Relaxed point defects in CaNi5 (P6/mmm)

Each is one defect in a periodic cell, named by the atoms that it adds and removes. Nearby atoms may have rearranged, and its site needn't be the most stable one. Unless it was free, the lattice is the bulk crystal's, which may come from another functional.

One interstitial H atom (Ca6HNi30, net moment 14.6 μB), relaxed in r2SCAN with the lattice free:
37
Lattice="0 0 7.7831 0.038 8.4564 0 -7.3425 4.1953 0" pbc="T T T"
Ni -1.22 2.119 1.946
Ni -4.891 4.217 1.948
Ni -6.087 6.334 1.905
Ni -3.651 6.33 1.941
Ni -1.201 6.347 1.948
Ni -7.308 8.448 1.905
Ni -2.437 8.442 1.905
Ni -6.094 10.56 1.941
Ni -3.658 10.555 1.905
H -1.22 2.119 3.625
Ca -0.007 0.018 3.879
Ni -4.878 2.795 3.881
Ca -2.433 4.22 3.879
Ni -4.905 5.639 3.881
Ni 0.024 5.625 3.881
Ni -7.199 7.102 3.893
Ni -2.426 7.07 3.881
Ca -4.872 8.445 3.875
Ni -2.546 9.788 3.893
Ni -1.22 2.119 5.799
Ni -4.891 4.217 5.814
Ni -3.651 6.329 5.82
Ni -1.201 6.347 5.814
Ni -6.094 10.561 5.82
Ni -6.093 6.329 5.855
Ni -7.315 8.446 5.855
Ni -2.43 8.444 5.855
Ni -3.652 10.561 5.855
Ca -0.007 0.018 7.77
Ni -2.42 1.426 7.77
Ni -4.923 2.832 7.772
Ni -0.02 2.812 7.77
Ca -2.433 4.22 7.77
Ni -4.859 5.601 7.772
Ni 0.014 5.683 7.772
Ni -2.416 7.012 7.772
Ca -4.872 8.445 7.769
